Relaxed structures from a DFT study of a free-standing (101) film of 6 cation layers cut from tetragonal (P42/nmc) ZrO2; indexed on a 3.6 × 3.6 × 5.2 Å cell, bare, doped with 1 Ge for Zr per 45 Å² cell

They can include metastable forms, forms that only their symmetry keeps from distorting, and reference structures, such as a clean host or a free molecule. Many lattices were held, and may come from another functional. Learned potentials proposed many of the starting structures, and made any amorphous part.

A film (1 Ge, 48 O and 23 Zr atoms), relaxed in r2SCAN+rVV10:
72
Lattice="7.1895 0 0 3.5947 6.3247 0 0 0 30.6" pbc="T T F"
O 3.59 0.276 6.991
O 7.201 0.274 6.989
O 5.376 3.766 7.194
O 8.97 3.776 7.187
Zr 3.58 4.719 7.808
Zr 7.179 4.718 7.808
Zr 1.764 1.448 7.922
Zr 5.358 1.468 7.931
O 3.568 2.349 8.493
O 7.171 2.347 8.493
O 5.384 5.904 8.746
O 8.98 5.908 8.741
O 3.584 4.501 9.896
O 7.179 4.501 9.896
O 5.37 1.72 10.143
O 1.776 1.707 10.151
Zr 3.569 2.613 10.743
Zr 7.172 2.612 10.743
Zr 5.373 5.74 10.805
Zr 8.969 5.73 10.798
O 3.583 0.289 11.381
O 7.165 0.29 11.381
O 5.378 3.836 11.642
O 8.972 3.842 11.645
O 3.562 2.416 12.837
O 7.189 2.417 12.838
O 5.374 5.988 13.123
O 8.969 5.966 13.145
Zr 3.581 0.536 13.715
Zr 7.168 0.537 13.715
Zr 5.375 3.676 13.714
Zr 8.97 3.681 13.745
O 3.597 4.536 14.33
O 7.153 4.537 14.33
O 1.78 1.782 14.61
O 5.375 1.807 14.582
O 3.63 0.355 15.79
O 7.12 0.355 15.79
O 8.969 3.962 16.046
O 5.375 3.883 16.103
Zr 1.78 1.616 16.674
Zr 5.374 1.648 16.674
Zr 3.593 4.787 16.667
Zr 7.156 4.787 16.667
O 3.535 2.502 17.268
O 7.214 2.501 17.268
O 8.97 6.017 17.548
O 5.375 6.075 17.493
O 3.733 4.622 18.781
O 7.018 4.622 18.781
O 5.375 1.924 18.931
O 1.78 1.761 19.107
Zr 8.97 5.918 19.55
Zr 3.575 2.703 19.671
Zr 7.174 2.703 19.671
Zr 5.375 5.831 19.65
O 3.736 0.441 20.312
O 7.013 0.442 20.312
O 8.971 4.1 20.428
O 5.376 3.826 20.722
O 5.375 6.269 21.642
O 3.197 2.491 21.652
O 7.556 2.492 21.651
Zr 8.971 3.822 22.488
O 8.971 5.919 22.497
Zr 3.465 0.663 22.55
Zr 7.284 0.665 22.55
Ge 5.376 3.762 22.579
O 5.377 2.038 23.058
O 3.865 4.617 23.061
O 6.887 4.618 23.06
O 1.781 1.467 23.611

A film (1 Ge, 48 O and 23 Zr atoms), relaxed in r2SCAN+rVV10:
72
Lattice="7.1895 0 0 3.5947 6.3247 0 0 0 30.8" pbc="T T F"
O 3.545 0.182 6.989
O 7.136 0.181 6.983
O 5.374 3.678 7.189
O 8.965 3.678 7.189
Zr 3.57 4.628 7.807
Zr 7.165 4.625 7.806
Zr 1.806 1.368 7.926
Zr 5.398 1.366 7.925
O 3.585 2.258 8.489
O 7.18 2.25 8.495
O 5.353 5.816 8.742
O 8.955 5.814 8.743
O 3.566 4.407 9.898
O 7.16 4.407 9.891
O 1.789 1.624 10.149
O 5.377 1.624 10.148
Zr 3.583 2.521 10.746
Zr 7.178 2.52 10.744
Zr 5.375 5.646 10.8
Zr 8.972 5.645 10.8
O 3.578 0.19 11.385
O 7.172 0.203 11.372
O 5.373 3.752 11.647
O 8.957 3.752 11.647
O 3.573 2.321 12.832
O 7.168 2.322 12.843
O 5.367 5.898 13.136
O 8.977 5.897 13.138
Zr 3.577 0.444 13.716
Zr 7.171 0.45 13.722
Zr 5.381 3.594 13.728
Zr 8.964 3.597 13.731
O 3.58 4.435 14.33
O 7.171 4.461 14.303
O 1.782 1.718 14.612
O 5.362 1.718 14.611
O 3.567 0.258 15.796
O 7.16 0.261 15.788
O 5.397 3.865 16.09
O 8.952 3.877 16.086
Zr 1.806 1.55 16.677
Zr 5.369 1.565 16.68
Zr 3.582 4.701 16.657
Zr 7.174 4.725 16.708
O 3.581 2.435 17.198
O 7.187 2.387 17.278
O 5.367 6.001 17.582
O 8.938 6.019 17.587
O 3.53 4.529 18.729
O 7.157 4.521 18.8
O 5.344 1.912 19.045
O 1.851 1.862 19.055
Zr 7.213 2.626 19.583
Zr 9.052 5.808 19.629
Zr 5.316 5.852 19.65
Zr 3.611 2.718 19.766
O 7.162 0.44 20.046
O 3.609 0.315 20.211
O 9.106 3.986 20.654
O 5.099 4.097 20.661
O 7.001 2.626 21.598
O 1.783 0.261 21.925
O 3.683 2.293 21.927
O 5.385 0.062 22.021
Ge 3.585 0.426 22.089
Zr 5.333 3.77 22.719
Zr 8.999 3.993 22.713
Zr 7.196 1.084 22.874
O 7.112 5.019 22.978
O 3.605 4.796 23.294
O 1.378 2.363 23.695
O 5.788 2.223 23.817

A film (1 Ge, 48 O and 23 Zr atoms), relaxed in r2SCAN+rVV10:
72
Lattice="7.1895 0 0 3.5947 6.3247 0 0 0 30.6" pbc="T T F"
O 3.584 0.269 7.003
O 7.136 0.264 6.994
O 8.973 3.745 7.206
O 5.382 3.777 7.19
Zr 3.585 4.71 7.817
Zr 7.17 4.708 7.816
Zr 5.395 1.418 7.927
Zr 1.804 1.477 7.945
O 3.6 2.344 8.502
O 7.172 2.335 8.506
O 5.367 5.902 8.742
O 8.97 5.887 8.759
O 3.573 4.493 9.908
O 7.179 4.493 9.903
O 1.792 1.717 10.144
O 5.382 1.681 10.169
Zr 3.597 2.602 10.753
Zr 7.171 2.601 10.752
Zr 5.379 5.718 10.794
Zr 8.975 5.731 10.826
O 3.563 0.277 11.399
O 7.198 0.282 11.394
O 5.382 3.835 11.634
O 8.97 3.813 11.654
O 3.646 2.406 12.847
O 7.116 2.404 12.851
O 8.976 6 13.111
O 5.378 5.917 13.16
Zr 3.564 0.515 13.724
Zr 7.195 0.516 13.724
Zr 5.379 3.671 13.743
Zr 8.973 3.658 13.719
O 3.538 4.535 14.328
O 7.22 4.539 14.326
O 1.789 1.791 14.532
O 5.378 1.735 14.641
O 3.393 0.327 15.823
O 7.367 0.328 15.821
O 5.38 4.001 16.001
O 8.973 3.797 16.117
Zr 1.785 1.597 16.682
Zr 5.379 1.614 16.667
Zr 3.562 4.749 16.674
Zr 7.196 4.749 16.675
O 3.678 2.495 17.261
O 7.081 2.495 17.262
O 8.975 6.056 17.373
O 5.379 5.93 17.804
O 3.287 4.549 18.715
O 7.472 4.549 18.715
O 1.784 2.011 18.779
O 5.38 1.691 19.151
Zr 8.974 5.769 19.524
Zr 3.545 2.682 19.586
Zr 7.215 2.682 19.587
Ge 5.379 5.931 19.605
O 0.278 0.402 20.174
O 3.287 0.404 20.176
O 5.382 4.232 20.252
O 8.975 3.738 20.593
O 8.971 6.159 21.542
O 3.925 2.535 21.656
O 6.844 2.534 21.662
O 5.375 5.991 22.2
Zr 5.379 4.009 22.385
Zr 3.687 0.638 22.525
Zr 7.054 0.626 22.518
Zr 8.971 3.719 22.611
O 3.476 4.713 23.169
O 7.278 4.713 23.171
O 1.805 1.862 23.269
O 5.377 1.18 23.606

A film (1 Ge, 48 O and 23 Zr atoms), relaxed in r2SCAN+rVV10:
72
Lattice="7.1895 0 0 3.5947 6.3247 0 0 0 30.3" pbc="T T F"
O 3.614 0.263 6.997
O 7.208 0.263 7.012
O 5.404 3.757 7.203
O 9.011 3.757 7.203
Zr 3.613 4.701 7.82
Zr 7.208 4.708 7.823
Zr 1.813 1.441 7.942
Zr 5.411 1.441 7.942
O 3.612 2.325 8.524
O 7.207 2.348 8.491
O 5.422 5.889 8.757
O 8.994 5.889 8.757
O 3.614 4.491 9.903
O 7.209 4.485 9.921
O 1.799 1.695 10.158
O 5.425 1.695 10.158
Zr 3.612 2.592 10.757
Zr 7.207 2.601 10.75
Zr 5.409 5.714 10.819
Zr 9.003 5.714 10.819
O 3.612 0.298 11.356
O 7.206 0.254 11.435
O 5.39 3.815 11.655
O 9.026 3.815 11.655
O 7.209 2.412 12.832
O 3.613 2.395 12.877
O 5.442 5.949 13.138
O 8.972 5.949 13.138
Zr 3.612 0.521 13.722
Zr 7.206 0.512 13.719
Zr 5.411 3.646 13.746
Zr 9.002 3.646 13.746
O 3.612 4.568 14.255
O 7.207 4.475 14.423
O 1.758 1.755 14.605
O 5.468 1.755 14.605
O 3.613 0.368 15.754
O 7.207 0.306 15.871
O 5.32 3.879 16.075
O 9.093 3.879 16.074
Zr 3.612 4.77 16.642
Zr 1.812 1.582 16.694
Zr 5.412 1.582 16.693
Zr 7.207 4.73 16.676
O 7.207 2.561 16.975
O 3.612 2.351 17.477
O 5.603 6.011 17.586
O 8.811 6.011 17.586
O 3.612 4.697 18.662
O 7.207 4.375 18.933
O 1.524 1.86 19.017
O 5.699 1.859 19.017
Zr 3.612 2.726 19.633
Ge 7.206 2.678 19.567
Zr 5.373 5.796 19.656
Zr 9.04 5.796 19.656
O 3.612 0.53 20.062
O 7.207 0.205 20.436
O 5.112 3.937 20.497
O 9.302 3.937 20.497
O 7.207 2.644 21.362
O 3.613 2.457 21.788
O 5.563 5.965 21.872
O 8.85 5.966 21.873
Zr 3.611 0.595 22.448
Zr 7.206 0.614 22.482
Zr 5.428 3.716 22.519
Zr 8.985 3.716 22.519
O 3.612 4.75 23.142
O 1.601 1.769 23.302
O 5.626 1.771 23.303
O 7.207 4.496 23.284

A film (1 Ge, 48 O and 23 Zr atoms), relaxed in r2SCAN+rVV10:
72
Lattice="7.1895 0 0 3.5947 6.3247 0 0 0 30.3" pbc="T T F"
O 3.634 0.267 6.993
O 7.182 0.276 7.019
O 5.358 3.776 7.201
O 8.966 3.758 7.211
Zr 3.579 4.71 7.824
Zr 7.166 4.718 7.827
Zr 5.333 1.431 7.938
Zr 1.729 1.474 7.95
O 3.557 2.33 8.526
O 7.146 2.362 8.495
O 5.397 5.91 8.752
O 8.967 5.89 8.769
O 3.59 4.5 9.905
O 7.166 4.496 9.926
O 1.743 1.711 10.161
O 5.37 1.702 10.164
Zr 3.56 2.602 10.76
Zr 7.146 2.613 10.755
Zr 5.36 5.724 10.816
Zr 8.953 5.727 10.828
O 3.562 0.309 11.359
O 7.159 0.265 11.438
O 5.351 3.826 11.66
O 8.987 3.828 11.658
O 7.166 2.423 12.835
O 3.569 2.407 12.88
O 5.394 5.961 13.142
O 8.925 5.963 13.143
Zr 3.563 0.533 13.726
Zr 7.161 0.524 13.723
Zr 5.365 3.66 13.75
Zr 8.956 3.659 13.749
O 3.566 4.579 14.259
O 7.161 4.488 14.425
O 1.714 1.768 14.609
O 5.423 1.77 14.609
O 3.568 0.381 15.758
O 7.163 0.32 15.873
O 5.276 3.895 16.079
O 9.047 3.893 16.079
Zr 3.566 4.784 16.646
Zr 1.768 1.597 16.698
Zr 5.367 1.597 16.697
Zr 7.162 4.745 16.68
O 7.162 2.575 16.979
O 3.568 2.367 17.479
O 5.557 6.028 17.591
O 8.768 6.027 17.59
O 3.567 4.713 18.665
O 7.163 4.392 18.935
O 1.481 1.879 19.02
O 5.654 1.877 19.021
Zr 3.568 2.745 19.637
Ge 7.162 2.696 19.569
Zr 5.33 5.815 19.66
Zr 8.996 5.815 19.66
O 3.567 0.548 20.067
O 7.163 0.225 20.437
O 5.068 3.957 20.5
O 9.258 3.957 20.502
O 7.163 2.663 21.364
O 3.57 2.477 21.791
O 5.519 5.986 21.877
O 8.808 5.988 21.876
Zr 3.568 0.614 22.451
Zr 7.163 0.638 22.484
Zr 5.384 3.736 22.523
Zr 8.943 3.737 22.524
O 3.568 4.769 23.147
O 1.557 1.792 23.306
O 5.583 1.793 23.307
O 7.164 4.517 23.286

A film (1 Ge, 48 O and 23 Zr atoms), relaxed in r2SCAN+rVV10:
72
Lattice="7.1895 0 0 3.5947 6.3247 0 0 0 30.5" pbc="T T F"
O 6.904 0.268 7.016
O 3.553 0.346 7.239
O 8.888 3.723 7.328
O 5.402 3.842 7.268
Zr 7.123 4.704 7.928
Zr 5.415 1.368 8.032
Zr 3.572 4.768 7.967
Zr 1.888 1.598 8.091
O 3.62 2.53 8.548
O 7.169 2.292 8.732
O 5.184 5.967 8.824
O 9.019 5.845 8.907
O 7.064 4.567 9.954
O 3.581 4.519 10.162
O 1.913 1.706 10.262
O 5.259 1.652 10.275
Zr 3.613 2.643 10.864
Zr 7.156 2.571 10.884
Zr 5.359 5.742 10.907
Zr 8.972 5.755 10.969
O 7.172 0.444 11.231
O 3.562 0.15 11.739
O 5.537 3.8 11.798
O 8.734 3.828 11.789
O 3.54 2.501 12.875
O 7.156 2.2 13.196
O 5.065 5.999 13.264
O 9.253 6.008 13.266
Ge 7.163 0.505 13.825
Zr 3.551 0.553 13.871
Zr 5.326 3.637 13.876
Zr 8.974 3.63 13.871
O 7.152 4.668 14.248
O 3.555 4.319 14.64
O 2.048 1.781 14.738
O 5.056 1.786 14.735
O 7.152 0.419 15.632
O 3.555 0.282 16.036
O 5.459 3.853 16.164
O 8.842 3.85 16.162
Zr 3.555 4.75 16.731
Zr 1.776 1.578 16.767
Zr 5.333 1.579 16.762
Zr 7.152 4.743 16.774
O 3.556 2.55 17.311
O 7.149 2.347 17.437
O 5.167 6.002 17.607
O 9.13 6.002 17.605
O 7.148 4.622 18.805
O 3.553 4.564 18.905
O 1.807 1.774 19.099
O 5.304 1.773 19.099
Zr 3.556 2.685 19.694
Zr 7.15 2.664 19.668
Zr 5.332 5.803 19.73
Zr 8.974 5.803 19.729
O 7.152 0.428 20.304
O 3.558 0.328 20.368
O 5.4 3.898 20.572
O 8.89 3.898 20.572
O 3.547 2.506 21.737
O 7.143 2.502 21.747
O 5.325 6.047 21.972
O 8.983 6.043 21.971
Zr 3.569 0.581 22.532
Zr 7.161 0.653 22.566
Zr 5.341 3.683 22.664
Zr 8.951 3.683 22.663
O 3.555 4.605 23.306
O 7.149 4.666 23.27
O 1.737 1.796 23.484
O 5.342 1.792 23.478

A film (1 Ge, 48 O and 23 Zr atoms), relaxed in r2SCAN+rVV10:
72
Lattice="7.1895 0 0 3.5947 6.3247 0 0 0 30.5" pbc="T T F"
O 3.343 0.274 7.007
O 7.184 0.354 7.237
O 5.329 3.728 7.32
O 9.035 3.85 7.261
Zr 3.565 4.709 7.922
Zr 1.857 1.373 8.025
Zr 7.205 4.775 7.961
Zr 5.521 1.606 8.085
O 7.252 2.539 8.542
O 3.611 2.298 8.726
O 8.812 5.975 8.817
O 5.463 5.85 8.902
O 3.504 4.574 9.947
O 7.214 4.526 10.158
O 1.701 1.657 10.269
O 5.546 1.712 10.255
Zr 3.598 2.577 10.878
Zr 7.245 2.65 10.859
Zr 8.991 5.749 10.901
Zr 5.415 5.761 10.963
O 3.615 0.452 11.226
O 7.194 0.155 11.734
O 5.176 3.834 11.783
O 9.169 3.805 11.793
O 7.17 2.507 12.87
O 3.599 2.205 13.192
O 5.696 6.013 13.261
O 8.697 6.005 13.258
Ge 3.606 0.511 13.821
Zr 7.183 0.558 13.866
Zr 5.417 3.635 13.865
Zr 8.958 3.643 13.871
O 3.594 4.674 14.243
O 7.187 4.324 14.635
O 1.499 1.792 14.729
O 5.681 1.787 14.734
O 3.595 0.424 15.628
O 7.189 0.287 16.031
O 5.285 3.856 16.157
O 9.091 3.859 16.16
Zr 7.187 4.755 16.726
Zr 1.775 1.584 16.757
Zr 5.408 1.585 16.763
Zr 3.595 4.748 16.771
O 7.187 2.555 17.307
O 3.591 2.352 17.432
O 5.575 6.008 17.602
O 8.803 6.008 17.603
O 3.603 4.626 18.802
O 7.19 4.569 18.9
O 1.744 1.777 19.097
O 5.437 1.783 19.095
Zr 3.589 2.669 19.664
Zr 7.186 2.691 19.694
Zr 5.405 5.81 19.727
Zr 8.951 5.808 19.724
O 3.586 0.434 20.3
O 7.174 0.333 20.364
O 5.353 3.906 20.574
O 9.047 3.904 20.566
O 3.609 2.51 21.742
O 7.214 2.509 21.738
O 8.939 6.045 21.97
O 5.41 6.062 21.968
Zr 7.146 0.581 22.528
Zr 3.56 0.664 22.567
Zr 5.406 3.691 22.661
Zr 8.985 3.688 22.661
O 7.185 4.61 23.304
O 3.596 4.675 23.265
O 1.853 1.81 23.493
O 5.423 1.796 23.472

A film (1 Ge, 48 O and 23 Zr atoms), relaxed in r2SCAN+rVV10:
72
Lattice="7.1895 0 0 3.5947 6.3247 0 0 0 30.4" pbc="T T F"
O 3.496 0.288 7.024
O 7.168 0.302 7.088
O 9.007 3.797 7.239
O 5.366 3.766 7.254
Zr 3.579 4.72 7.86
Zr 7.185 4.743 7.88
Zr 1.832 1.438 7.983
Zr 5.45 1.508 8.002
O 7.21 2.418 8.51
O 3.606 2.333 8.607
O 5.407 5.893 8.813
O 8.915 5.927 8.787
O 3.562 4.535 9.928
O 7.188 4.514 10.002
O 1.762 1.698 10.203
O 5.45 1.712 10.2
Zr 3.598 2.613 10.8
Zr 7.207 2.63 10.807
Zr 5.393 5.735 10.871
Zr 8.99 5.732 10.852
O 3.598 0.367 11.358
O 7.19 0.244 11.545
O 5.312 3.826 11.689
O 9.048 3.82 11.692
O 7.181 2.463 12.848
O 3.591 2.402 12.981
O 5.49 5.947 13.177
O 8.888 5.945 13.172
Zr 3.597 0.54 13.737
Zr 7.187 0.487 13.775
Zr 5.386 3.667 13.791
Zr 8.988 3.668 13.793
O 3.593 4.651 14.071
O 7.187 4.414 14.588
O 1.603 1.765 14.678
O 5.575 1.762 14.678
O 3.59 0.436 15.747
O 7.185 0.125 16.039
O 5.097 3.951 16.128
O 9.274 3.952 16.129
Zr 1.825 1.566 16.742
Zr 5.354 1.566 16.743
Ge 3.591 4.762 16.692
Zr 7.185 4.817 16.733
O 7.184 2.605 17.125
O 3.59 2.277 17.502
O 5.683 6.043 17.601
O 8.686 6.043 17.602
O 3.59 4.707 18.505
O 7.184 4.563 18.913
O 1.684 1.76 19.023
O 5.495 1.759 19.024
Zr 3.589 2.679 19.598
Zr 7.184 2.681 19.602
Zr 5.402 5.828 19.643
Zr 8.966 5.827 19.643
O 3.589 0.499 20.202
O 7.184 0.286 20.353
O 5.196 3.908 20.455
O 9.171 3.907 20.455
O 7.184 2.574 21.607
O 3.59 2.485 21.746
O 5.465 6.004 21.898
O 8.903 6.004 21.897
Zr 3.589 0.613 22.474
Zr 7.184 0.614 22.491
Zr 5.391 3.698 22.564
Zr 8.976 3.697 22.564
O 3.589 4.698 23.185
O 7.184 4.574 23.261
O 1.686 1.778 23.376
O 5.492 1.777 23.376
